Relaxed structures from a DFT study of S at the Σ11 (113)[1-10] symmetric tilt grain boundary in fcc Ir

They can include metastable forms and reference structures, such as a clean host or a free molecule. Learned potentials proposed many of the starting structures, and made any amorphous part.

A periodic cell (154 Ir and 1 S atoms), relaxed in r2SCAN with the first 21 atoms held:
155
Lattice="9.5158 -4.5086 0 0 9.0173 0 0 0 25.7641" pbc="T T T"
Ir 7.477 -2.276 0
Ir 0.68 2.233 0
Ir 3.399 2.233 0
Ir 6.117 2.233 0
Ir 8.836 2.233 0
Ir 2.039 6.741 0
Ir 4.758 6.741 0
Ir 2.039 0.203 1.291
Ir 4.758 0.203 1.291
Ir 7.477 0.203 1.291
Ir 0.68 4.712 1.291
Ir 3.399 4.712 1.291
Ir 6.117 4.712 1.291
Ir 8.836 4.712 1.291
Ir 2.039 0.203 24.473
Ir 4.758 0.203 24.473
Ir 7.477 0.203 24.473
Ir 0.68 4.712 24.473
Ir 3.399 4.712 24.473
Ir 6.117 4.712 24.473
Ir 8.836 4.712 24.473
Ir 6.12 -1.839 2.333
Ir 8.84 -1.837 2.335
Ir 2.04 2.672 2.335
Ir 4.76 2.669 2.332
Ir 7.48 2.67 2.333
Ir 0.682 7.179 2.335
Ir 3.4 7.179 2.333
Ir 0.678 0.625 3.546
Ir 3.395 0.625 3.544
Ir 6.115 0.622 3.543
Ir 8.836 0.624 3.547
Ir 2.038 5.133 3.548
Ir 4.758 5.13 3.543
Ir 7.478 5.133 3.544
Ir 4.754 -1.436 4.666
Ir 7.478 -1.433 4.68
Ir 0.678 3.076 4.684
Ir 3.396 3.076 4.68
Ir 6.12 3.073 4.666
Ir 8.837 3.076 4.678
Ir 2.037 7.585 4.678
Ir 8.84 -3.477 5.847
Ir 2.037 1.03 5.847
Ir 4.757 1.031 5.841
Ir 7.478 1.032 5.844
Ir 0.681 5.539 5.847
Ir 3.399 5.54 5.844
Ir 6.12 5.541 5.842
Ir 3.397 -1.017 6.983
Ir 6.103 -1.018 6.973
Ir 8.831 -1.019 7.002
Ir 2.042 3.49 7.001
Ir 4.771 3.491 6.971
Ir 7.475 3.493 6.984
Ir 0.678 7.999 6.995
Ir 7.475 -3.06 8.155
Ir 0.681 1.438 8.172
Ir 3.401 1.448 8.155
Ir 8.835 1.441 8.163
Ir 6.116 1.451 8.154
Ir 2.041 5.95 8.163
Ir 4.76 5.958 8.155
Ir 2.048 -0.621 9.288
Ir 4.755 -0.597 9.286
Ir 7.448 -0.614 9.264
Ir 0.68 3.871 9.292
Ir 3.429 3.893 9.264
Ir 6.121 3.911 9.286
Ir 8.829 3.889 9.289
Ir 6.133 -2.652 10.515
Ir 8.837 -2.669 10.517
Ir 2.036 1.842 10.515
Ir 4.739 1.857 10.514
Ir 7.424 1.903 10.485
Ir 0.678 6.314 10.472
Ir 3.449 6.414 10.484
Ir 8.634 -0.131 11.496
Ir 2.242 4.381 11.495
Ir 0.679 8.676 11.509
Ir 3.395 -0.187 11.579
Ir 6.066 -0.181 11.576
Ir 4.809 4.327 11.575
Ir 7.477 4.32 11.578
Ir 7.461 -2.265 12.881
Ir 4.77 -2.222 12.881
Ir 0.683 1.73 12.883
Ir 3.421 2.246 12.88
Ir 6.11 2.288 12.881
Ir 8.813 2.306 12.879
S 0.681 3.835 12.88
Ir 2.067 6.816 12.881
Ir 3.399 -0.19 14.185
Ir 6.068 -0.182 14.189
Ir 4.81 4.326 14.188
Ir 7.482 4.319 14.186
Ir 8.636 -0.131 14.267
Ir 2.243 4.377 14.267
Ir 0.683 8.674 14.255
Ir 6.135 -2.653 15.248
Ir 8.838 -2.669 15.247
Ir 2.038 1.838 15.249
Ir 4.741 1.856 15.248
Ir 7.427 1.902 15.278
Ir 0.679 6.312 15.292
Ir 3.451 6.411 15.278
Ir 2.049 -0.62 16.475
Ir 4.756 -0.598 16.478
Ir 7.449 -0.614 16.5
Ir 0.681 3.87 16.472
Ir 3.43 3.894 16.5
Ir 6.121 3.911 16.477
Ir 8.829 3.889 16.476
Ir 7.475 -3.06 17.608
Ir 0.68 1.436 17.591
Ir 3.4 1.448 17.608
Ir 8.835 1.441 17.601
Ir 6.116 1.45 17.608
Ir 2.041 5.95 17.6
Ir 4.76 5.959 17.609
Ir 3.399 -1.017 18.781
Ir 6.105 -1.018 18.792
Ir 8.833 -1.02 18.762
Ir 2.043 3.489 18.762
Ir 4.773 3.49 18.792
Ir 7.478 3.491 18.78
Ir 0.681 7.998 18.769
Ir 8.841 -3.478 19.916
Ir 2.038 1.031 19.916
Ir 4.758 1.03 19.922
Ir 7.479 1.032 19.92
Ir 0.681 5.538 19.916
Ir 3.4 5.539 19.919
Ir 6.121 5.539 19.921
Ir 4.757 -1.437 21.098
Ir 7.481 -1.434 21.084
Ir 0.682 3.075 21.081
Ir 3.399 3.074 21.083
Ir 6.122 3.072 21.098
Ir 8.84 3.075 21.086
Ir 2.04 7.584 21.086
Ir 0.681 0.624 22.217
Ir 3.397 0.623 22.22
Ir 6.117 0.62 22.221
Ir 8.838 0.622 22.215
Ir 2.039 5.131 22.216
Ir 4.759 5.13 22.22
Ir 7.479 5.132 22.219
Ir 6.121 -1.838 23.432
Ir 8.839 -1.837 23.429
Ir 2.04 2.672 23.429
Ir 4.759 2.67 23.432
Ir 7.48 2.671 23.431
Ir 0.682 7.18 23.429
Ir 3.4 7.18 23.431

A slab (154 Ir and 1 S atoms), relaxed in r2SCAN with the first 21 atoms held:
155
Lattice="9.5158 -4.5086 0 0 9.0173 0 0 0 37.1" pbc="T T F"
Ir 2.036 0.199 17.839
Ir 4.755 0.199 17.839
Ir 7.474 0.199 17.839
Ir 0.677 4.708 17.839
Ir 3.396 4.707 17.839
Ir 6.114 4.707 17.839
Ir 8.833 4.707 17.839
Ir 7.474 -2.278 19.133
Ir 0.677 2.231 19.133
Ir 3.396 2.231 19.133
Ir 6.114 2.231 19.133
Ir 8.833 2.231 19.133
Ir 2.036 6.739 19.133
Ir 4.755 6.739 19.133
Ir 2.036 0.206 20.416
Ir 4.755 0.206 20.416
Ir 7.474 0.206 20.416
Ir 0.677 4.715 20.416
Ir 3.396 4.715 20.416
Ir 6.114 4.715 20.416
Ir 8.833 4.715 20.416
S 2.038 3.493 5.128
Ir 0.626 2.273 6.42
Ir 3.448 2.273 6.418
Ir 4.761 -2.198 6.489
Ir 7.46 -2.211 6.49
Ir 6.127 2.298 6.489
Ir 8.826 2.311 6.489
Ir 2.037 6.868 6.467
Ir 2.034 4.363 7.328
Ir 0.663 -0.171 7.398
Ir 3.404 -0.169 7.399
Ir 6.108 -0.182 7.399
Ir 8.789 -0.182 7.43
Ir 4.796 4.327 7.433
Ir 7.476 4.326 7.4
Ir 0.686 6.314 8.645
Ir 3.385 6.316 8.645
Ir 6.115 -2.7 8.666
Ir 8.841 -2.686 8.664
Ir 2.036 1.813 8.66
Ir 4.747 1.822 8.665
Ir 7.473 1.809 8.666
Ir 2.037 -0.615 9.788
Ir 4.755 -0.617 9.791
Ir 7.471 -0.621 9.806
Ir 0.683 3.891 9.78
Ir 3.391 3.892 9.78
Ir 6.119 3.887 9.806
Ir 8.834 3.892 9.791
Ir 0.673 1.435 10.937
Ir 3.398 1.436 10.936
Ir 8.838 1.435 10.94
Ir 2.036 5.938 10.939
Ir 4.748 5.944 10.939
Ir 7.463 -3.079 10.961
Ir 6.123 1.43 10.961
Ir 3.393 -1.026 12.095
Ir 6.11 -1.027 12.098
Ir 8.832 -1.027 12.1
Ir 2.036 3.481 12.093
Ir 4.755 3.482 12.1
Ir 7.477 3.481 12.098
Ir 0.678 7.991 12.095
Ir 8.838 -3.485 13.273
Ir 2.036 1.025 13.271
Ir 4.75 1.023 13.274
Ir 7.475 1.024 13.274
Ir 0.678 5.532 13.274
Ir 3.393 5.532 13.274
Ir 6.113 5.532 13.274
Ir 4.753 -1.438 14.426
Ir 7.474 -1.438 14.425
Ir 0.677 3.07 14.426
Ir 3.394 3.07 14.425
Ir 6.112 3.07 14.425
Ir 8.834 3.07 14.426
Ir 2.035 7.58 14.424
Ir 0.675 0.617 15.577
Ir 3.395 0.617 15.578
Ir 6.113 0.617 15.577
Ir 8.83 0.618 15.576
Ir 2.035 5.125 15.577
Ir 4.756 5.127 15.575
Ir 7.473 5.126 15.578
Ir 6.117 -1.842 16.785
Ir 8.835 -1.841 16.787
Ir 2.038 2.667 16.789
Ir 4.756 2.667 16.787
Ir 7.475 2.667 16.785
Ir 0.678 7.175 16.788
Ir 3.396 7.175 16.788
Ir 6.114 -1.837 21.468
Ir 8.833 -1.836 21.469
Ir 2.036 2.672 21.468
Ir 4.755 2.672 21.469
Ir 7.473 2.672 21.468
Ir 0.676 7.181 21.469
Ir 3.395 7.181 21.469
Ir 0.677 0.623 22.691
Ir 3.395 0.623 22.691
Ir 6.114 0.623 22.691
Ir 8.833 0.623 22.691
Ir 2.036 5.132 22.691
Ir 4.755 5.132 22.691
Ir 7.473 5.132 22.691
Ir 4.755 -1.432 23.816
Ir 7.474 -1.432 23.816
Ir 0.677 3.076 23.816
Ir 3.396 3.076 23.816
Ir 6.115 3.076 23.816
Ir 8.833 3.076 23.816
Ir 2.036 7.585 23.816
Ir 8.833 -3.48 25.005
Ir 2.036 1.029 25.005
Ir 4.755 1.029 25.005
Ir 7.474 1.029 25.005
Ir 0.677 5.537 25.005
Ir 3.396 5.537 25.005
Ir 6.114 5.537 25.005
Ir 3.394 -1.022 26.152
Ir 6.113 -1.022 26.152
Ir 8.832 -1.022 26.152
Ir 2.035 3.487 26.152
Ir 4.754 3.487 26.152
Ir 7.472 3.487 26.152
Ir 0.676 7.996 26.152
Ir 7.474 -3.069 27.313
Ir 0.677 1.44 27.313
Ir 3.396 1.44 27.313
Ir 6.115 1.44 27.313
Ir 8.834 1.44 27.313
Ir 2.036 5.948 27.313
Ir 4.755 5.948 27.313
Ir 2.036 -0.64 28.428
Ir 4.755 -0.64 28.428
Ir 7.474 -0.64 28.428
Ir 0.677 3.869 28.428
Ir 3.396 3.869 28.428
Ir 6.115 3.869 28.428
Ir 8.833 3.869 28.428
Ir 6.112 -2.63 29.717
Ir 8.831 -2.63 29.718
Ir 2.034 1.878 29.717
Ir 4.753 1.878 29.717
Ir 7.472 1.878 29.717
Ir 0.675 6.387 29.717
Ir 3.393 6.387 29.717
Ir 0.677 -0.146 30.605
Ir 3.396 -0.146 30.605
Ir 6.115 -0.146 30.605
Ir 8.833 -0.146 30.605
Ir 2.036 4.362 30.605
Ir 4.755 4.362 30.605
Ir 7.474 4.362 30.605

A slab (154 Ir and 1 S atoms), relaxed in r2SCAN with the first 21 atoms held:
155
Lattice="9.5158 -4.5086 0 0 9.0173 0 0 0 37.1" pbc="T T F"
Ir 2.036 0.199 17.839
Ir 4.755 0.199 17.839
Ir 7.474 0.199 17.839
Ir 0.677 4.708 17.839
Ir 3.396 4.707 17.839
Ir 6.114 4.707 17.839
Ir 8.833 4.707 17.839
Ir 7.474 -2.278 19.133
Ir 0.677 2.231 19.133
Ir 3.396 2.231 19.133
Ir 6.114 2.231 19.133
Ir 8.833 2.231 19.133
Ir 2.036 6.739 19.133
Ir 4.755 6.739 19.133
Ir 2.036 0.206 20.416
Ir 4.755 0.206 20.416
Ir 7.474 0.206 20.416
Ir 0.677 4.715 20.416
Ir 3.396 4.715 20.416
Ir 6.114 4.715 20.416
Ir 8.833 4.715 20.416
S 2.037 2.278 4.665
Ir 0.639 2.29 6.372
Ir 3.434 2.294 6.372
Ir 4.758 -2.205 6.483
Ir 7.466 -2.209 6.485
Ir 6.124 2.299 6.484
Ir 8.83 2.303 6.482
Ir 2.036 6.826 6.474
Ir 0.661 -0.187 7.44
Ir 3.407 -0.186 7.439
Ir 6.113 -0.188 7.397
Ir 8.828 -0.199 7.414
Ir 4.759 4.309 7.414
Ir 7.471 4.322 7.399
Ir 2.036 4.346 7.475
Ir 2.036 1.836 8.636
Ir 6.116 -2.699 8.658
Ir 8.833 -2.693 8.657
Ir 4.755 1.815 8.655
Ir 7.471 1.809 8.657
Ir 0.681 6.331 8.651
Ir 3.392 6.332 8.651
Ir 2.037 -0.607 9.788
Ir 4.765 -0.613 9.798
Ir 7.472 -0.623 9.802
Ir 0.671 3.892 9.788
Ir 3.402 3.891 9.789
Ir 6.118 3.885 9.802
Ir 8.824 3.896 9.797
Ir 0.676 1.437 10.931
Ir 3.394 1.437 10.93
Ir 8.835 1.432 10.943
Ir 2.035 5.942 10.942
Ir 4.75 5.941 10.943
Ir 7.46 -3.078 10.964
Ir 6.125 1.432 10.963
Ir 3.393 -1.023 12.094
Ir 6.11 -1.026 12.101
Ir 8.833 -1.027 12.1
Ir 2.035 3.483 12.096
Ir 4.754 3.482 12.1
Ir 7.476 3.482 12.101
Ir 0.678 7.994 12.094
Ir 8.839 -3.482 13.271
Ir 2.036 1.025 13.273
Ir 4.749 1.027 13.271
Ir 7.473 1.025 13.271
Ir 0.678 5.535 13.275
Ir 3.394 5.535 13.275
Ir 6.115 5.534 13.272
Ir 4.755 -1.438 14.428
Ir 7.473 -1.439 14.43
Ir 0.677 3.071 14.426
Ir 3.394 3.071 14.426
Ir 6.114 3.07 14.431
Ir 8.832 3.071 14.428
Ir 2.036 7.581 14.424
Ir 0.675 0.617 15.576
Ir 3.395 0.617 15.577
Ir 6.114 0.618 15.578
Ir 8.83 0.618 15.575
Ir 2.035 5.128 15.576
Ir 4.757 5.127 15.575
Ir 7.473 5.127 15.578
Ir 6.116 -1.841 16.788
Ir 8.835 -1.84 16.787
Ir 2.037 2.668 16.788
Ir 4.756 2.668 16.787
Ir 7.476 2.668 16.788
Ir 0.679 7.176 16.787
Ir 3.397 7.176 16.787
Ir 6.114 -1.836 21.468
Ir 8.833 -1.836 21.469
Ir 2.036 2.673 21.469
Ir 4.755 2.672 21.469
Ir 7.473 2.672 21.468
Ir 0.676 7.181 21.469
Ir 3.395 7.181 21.468
Ir 0.677 0.624 22.691
Ir 3.396 0.624 22.691
Ir 6.114 0.624 22.691
Ir 8.833 0.623 22.69
Ir 2.036 5.132 22.691
Ir 4.755 5.132 22.69
Ir 7.474 5.132 22.691
Ir 4.755 -1.431 23.815
Ir 7.474 -1.431 23.815
Ir 0.677 3.077 23.816
Ir 3.396 3.077 23.816
Ir 6.115 3.077 23.815
Ir 8.834 3.077 23.815
Ir 2.036 7.586 23.816
Ir 8.833 -3.479 25.005
Ir 2.036 1.03 25.005
Ir 4.755 1.03 25.005
Ir 7.474 1.03 25.005
Ir 0.677 5.539 25.004
Ir 3.396 5.539 25.004
Ir 6.114 5.539 25.005
Ir 3.394 -1.02 26.151
Ir 6.113 -1.02 26.151
Ir 8.832 -1.02 26.151
Ir 2.035 3.489 26.151
Ir 4.754 3.488 26.151
Ir 7.473 3.489 26.151
Ir 0.676 7.997 26.151
Ir 7.474 -3.067 27.312
Ir 0.677 1.442 27.312
Ir 3.396 1.441 27.312
Ir 6.115 1.441 27.312
Ir 8.834 1.441 27.312
Ir 2.037 5.95 27.312
Ir 4.755 5.95 27.312
Ir 2.037 -0.638 28.427
Ir 4.755 -0.638 28.427
Ir 7.474 -0.638 28.427
Ir 0.677 3.871 28.427
Ir 3.396 3.871 28.427
Ir 6.115 3.871 28.427
Ir 8.834 3.871 28.427
Ir 6.112 -2.628 29.716
Ir 8.831 -2.628 29.716
Ir 2.034 1.881 29.716
Ir 4.753 1.881 29.716
Ir 7.472 1.881 29.716
Ir 0.675 6.389 29.716
Ir 3.394 6.389 29.716
Ir 0.677 -0.144 30.604
Ir 3.396 -0.144 30.604
Ir 6.115 -0.144 30.604
Ir 8.833 -0.143 30.604
Ir 2.036 4.365 30.604
Ir 4.755 4.365 30.604
Ir 7.474 4.365 30.604

A slab (154 Ir and 1 S atoms), relaxed in r2SCAN with the first 21 atoms held:
155
Lattice="9.5158 -4.5086 0 0 9.0173 0 0 0 37.1" pbc="T T F"
Ir 2.036 0.199 17.839
Ir 4.755 0.199 17.839
Ir 7.474 0.199 17.839
Ir 0.677 4.708 17.839
Ir 3.396 4.707 17.839
Ir 6.114 4.707 17.839
Ir 8.833 4.707 17.839
Ir 7.474 -2.278 19.133
Ir 0.677 2.231 19.133
Ir 3.396 2.231 19.133
Ir 6.114 2.231 19.133
Ir 8.833 2.231 19.133
Ir 2.036 6.739 19.133
Ir 4.755 6.739 19.133
Ir 2.036 0.206 20.416
Ir 4.755 0.206 20.416
Ir 7.474 0.206 20.416
Ir 0.677 4.715 20.416
Ir 3.396 4.715 20.416
Ir 6.114 4.715 20.416
Ir 8.833 4.715 20.416
S 2.035 0.634 5.549
Ir 2.036 6.718 6.447
Ir 4.793 -2.238 6.472
Ir 7.471 -2.209 6.487
Ir 0.667 2.33 6.465
Ir 3.406 2.329 6.465
Ir 6.119 2.299 6.488
Ir 8.796 2.27 6.471
Ir 0.665 -0.213 7.401
Ir 3.406 -0.214 7.399
Ir 6.121 -0.191 7.396
Ir 8.815 -0.174 7.386
Ir 2.035 4.338 7.406
Ir 4.77 4.334 7.385
Ir 7.465 4.318 7.398
Ir 6.121 -2.693 8.67
Ir 8.839 -2.696 8.659
Ir 2.036 1.821 8.689
Ir 4.749 1.813 8.658
Ir 7.468 1.817 8.67
Ir 0.674 6.34 8.652
Ir 3.399 6.342 8.651
Ir 2.037 -0.627 9.81
Ir 4.76 -0.615 9.79
Ir 7.482 -0.624 9.795
Ir 0.677 3.891 9.789
Ir 3.397 3.891 9.788
Ir 6.108 3.884 9.797
Ir 8.83 3.893 9.789
Ir 7.474 -3.081 10.941
Ir 0.677 1.427 10.945
Ir 3.394 1.427 10.945
Ir 6.112 1.427 10.94
Ir 8.83 1.432 10.938
Ir 2.036 5.935 10.937
Ir 4.757 5.941 10.938
Ir 3.399 -1.027 12.098
Ir 6.122 -1.029 12.105
Ir 8.834 -1.027 12.098
Ir 2.035 3.484 12.097
Ir 4.753 3.483 12.099
Ir 7.466 3.48 12.105
Ir 0.672 7.989 12.097
Ir 8.834 -3.485 13.276
Ir 2.035 1.023 13.275
Ir 4.754 1.023 13.275
Ir 7.473 1.023 13.273
Ir 0.677 5.534 13.273
Ir 3.395 5.533 13.273
Ir 6.115 5.532 13.274
Ir 4.754 -1.44 14.424
Ir 7.473 -1.439 14.426
Ir 0.676 3.069 14.424
Ir 3.395 3.069 14.424
Ir 6.113 3.069 14.426
Ir 8.833 3.069 14.424
Ir 2.036 7.577 14.424
Ir 0.677 0.616 15.578
Ir 3.393 0.616 15.577
Ir 6.115 0.616 15.579
Ir 8.834 0.617 15.577
Ir 2.035 5.125 15.577
Ir 4.753 5.126 15.577
Ir 7.472 5.124 15.578
Ir 6.116 -1.841 16.787
Ir 8.834 -1.841 16.785
Ir 2.037 2.667 16.788
Ir 4.757 2.667 16.785
Ir 7.474 2.667 16.787
Ir 0.677 7.176 16.787
Ir 3.397 7.175 16.787
Ir 6.114 -1.836 21.468
Ir 8.833 -1.837 21.467
Ir 2.036 2.672 21.469
Ir 4.755 2.672 21.468
Ir 7.474 2.672 21.468
Ir 0.677 7.181 21.468
Ir 3.395 7.181 21.468
Ir 0.676 0.623 22.691
Ir 3.395 0.623 22.691
Ir 6.114 0.623 22.69
Ir 8.833 0.623 22.69
Ir 2.036 5.132 22.691
Ir 4.755 5.132 22.691
Ir 7.473 5.132 22.69
Ir 4.755 -1.432 23.815
Ir 7.474 -1.432 23.815
Ir 0.677 3.076 23.815
Ir 3.396 3.076 23.815
Ir 6.114 3.076 23.815
Ir 8.833 3.076 23.815
Ir 2.036 7.585 23.815
Ir 8.833 -3.48 25.004
Ir 2.036 1.029 25.004
Ir 4.755 1.029 25.004
Ir 7.474 1.029 25.004
Ir 0.677 5.537 25.004
Ir 3.395 5.537 25.004
Ir 6.114 5.537 25.004
Ir 3.394 -1.022 26.151
Ir 6.113 -1.022 26.151
Ir 8.832 -1.022 26.151
Ir 2.035 3.487 26.151
Ir 4.754 3.487 26.151
Ir 7.472 3.487 26.151
Ir 0.676 7.996 26.151
Ir 7.474 -3.069 27.312
Ir 0.677 1.44 27.312
Ir 3.396 1.439 27.312
Ir 6.115 1.44 27.312
Ir 8.833 1.44 27.312
Ir 2.036 5.948 27.312
Ir 4.755 5.948 27.312
Ir 2.036 -0.64 28.427
Ir 4.755 -0.64 28.426
Ir 7.474 -0.64 28.427
Ir 0.677 3.868 28.426
Ir 3.396 3.868 28.426
Ir 6.115 3.868 28.427
Ir 8.833 3.868 28.426
Ir 6.112 -2.63 29.716
Ir 8.831 -2.63 29.716
Ir 2.034 1.878 29.716
Ir 4.753 1.879 29.716
Ir 7.472 1.878 29.716
Ir 0.675 6.387 29.716
Ir 3.393 6.387 29.716
Ir 0.677 -0.146 30.603
Ir 3.396 -0.146 30.603
Ir 6.114 -0.146 30.603
Ir 8.833 -0.146 30.603
Ir 2.036 4.363 30.603
Ir 4.755 4.363 30.603
Ir 7.474 4.363 30.603

A slab (153 Ir and 1 S atoms), relaxed in r2SCAN with the first 21 atoms held:
154
Lattice="9.5158 -4.5086 0 0 9.0173 0 0 0 37.1" pbc="T T F"
Ir 2.036 0.199 17.839
Ir 4.755 0.199 17.839
Ir 7.474 0.199 17.839
Ir 0.677 4.708 17.839
Ir 3.396 4.707 17.839
Ir 6.114 4.707 17.839
Ir 8.833 4.707 17.839
Ir 7.474 -2.278 19.133
Ir 0.677 2.231 19.133
Ir 3.396 2.231 19.133
Ir 6.114 2.231 19.133
Ir 8.833 2.231 19.133
Ir 2.036 6.739 19.133
Ir 4.755 6.739 19.133
Ir 2.036 0.206 20.416
Ir 4.755 0.206 20.416
Ir 7.474 0.206 20.416
Ir 0.677 4.715 20.416
Ir 3.396 4.715 20.416
Ir 6.114 4.715 20.416
Ir 8.833 4.715 20.416
Ir 4.755 -2.2 6.492
Ir 7.474 -2.2 6.492
Ir 0.677 2.308 6.492
Ir 3.396 2.308 6.492
Ir 6.114 2.308 6.493
Ir 8.833 2.308 6.492
Ir 2.036 6.817 6.492
Ir 0.674 -0.178 7.389
Ir 3.393 -0.178 7.388
Ir 6.112 -0.178 7.389
Ir 8.831 -0.178 7.389
Ir 2.034 4.33 7.388
Ir 4.753 4.33 7.389
Ir 7.471 4.33 7.389
Ir 6.114 -2.695 8.665
Ir 8.833 -2.695 8.665
Ir 2.036 1.813 8.665
Ir 4.755 1.814 8.665
Ir 7.474 1.813 8.665
Ir 0.677 6.322 8.665
Ir 3.395 6.322 8.665
Ir 2.037 -0.615 9.792
Ir 4.756 -0.615 9.792
Ir 7.475 -0.615 9.792
Ir 0.678 3.893 9.792
Ir 3.397 3.893 9.792
Ir 6.116 3.893 9.792
Ir 8.834 3.893 9.792
Ir 7.473 -3.075 10.942
Ir 0.676 1.433 10.943
Ir 3.394 1.433 10.943
Ir 6.113 1.433 10.942
Ir 8.832 1.433 10.942
Ir 2.035 5.942 10.943
Ir 4.754 5.942 10.942
Ir 3.395 -1.026 12.097
Ir 6.113 -1.026 12.097
Ir 8.833 -1.026 12.098
Ir 2.035 3.482 12.097
Ir 4.754 3.482 12.098
Ir 7.473 3.483 12.097
Ir 0.676 7.991 12.098
Ir 8.833 -3.484 13.275
Ir 2.036 1.025 13.275
Ir 4.755 1.025 13.275
Ir 7.474 1.025 13.275
Ir 0.677 5.534 13.275
Ir 3.396 5.534 13.275
Ir 6.114 5.534 13.275
Ir 4.755 -1.438 14.424
Ir 7.473 -1.437 14.424
Ir 0.676 3.071 14.425
Ir 3.396 3.071 14.425
Ir 6.114 3.071 14.424
Ir 8.833 3.071 14.424
Ir 2.036 7.579 14.427
Ir 0.676 0.618 15.578
Ir 3.395 0.618 15.578
Ir 6.114 0.618 15.578
Ir 8.832 0.617 15.578
Ir 2.036 5.126 15.578
Ir 4.754 5.126 15.578
Ir 7.473 5.127 15.578
Ir 6.116 -1.841 16.788
Ir 8.835 -1.841 16.788
Ir 2.037 2.667 16.788
Ir 4.756 2.667 16.788
Ir 7.475 2.667 16.788
Ir 0.677 7.176 16.787
Ir 3.397 7.176 16.787
Ir 6.119 -1.836 21.472
Ir 8.836 -1.837 21.471
Ir 2.037 2.672 21.468
Ir 4.754 2.673 21.47
Ir 7.471 2.673 21.474
Ir 0.677 7.179 21.466
Ir 3.396 7.18 21.466
Ir 0.678 0.622 22.687
Ir 3.396 0.621 22.687
Ir 6.115 0.623 22.684
Ir 8.832 0.623 22.689
Ir 2.037 5.129 22.693
Ir 4.756 5.132 22.69
Ir 7.471 5.131 22.685
Ir 4.754 -1.435 23.811
Ir 7.484 -1.434 23.829
Ir 0.681 3.08 23.822
Ir 3.392 3.079 23.822
Ir 6.106 3.075 23.83
Ir 8.836 3.074 23.811
Ir 2.036 7.585 23.812
Ir 8.84 -3.481 24.997
Ir 2.037 1.03 25.004
Ir 4.748 1.026 24.996
Ir 7.468 1.027 24.995
Ir 0.676 5.538 25.01
Ir 3.398 5.537 25.01
Ir 6.121 5.536 24.995
Ir 3.394 -1.03 26.137
Ir 0.678 7.988 26.136
Ir 6.111 -1.026 26.158
Ir 8.829 -1.02 26.151
Ir 2.035 3.488 26.162
Ir 4.758 3.49 26.153
Ir 7.476 3.482 26.156
Ir 7.485 -3.086 27.3
Ir 6.104 1.423 27.298
Ir 8.831 1.435 27.318
Ir 0.673 1.457 27.307
Ir 3.399 1.458 27.306
Ir 2.036 5.94 27.332
Ir 4.759 5.943 27.318
Ir 2.037 -0.638 28.412
Ir 4.736 -0.635 28.42
Ir 7.478 -0.633 28.414
Ir 6.113 3.875 28.413
Ir 8.853 3.872 28.42
Ir 0.714 3.893 28.496
Ir 3.36 3.894 28.497
Ir 2.037 1.821 29.592
Ir 6.139 -2.624 29.694
Ir 8.849 -2.598 29.72
Ir 4.738 1.909 29.72
Ir 7.448 1.886 29.691
Ir 0.661 6.333 29.656
Ir 3.41 6.334 29.656
Ir 0.65 -0.152 30.631
Ir 3.423 -0.153 30.632
Ir 8.722 -0.168 30.603
Ir 6.098 -0.138 30.588
Ir 4.867 4.341 30.602
Ir 7.492 4.371 30.589
S 2.036 7.124 31.494
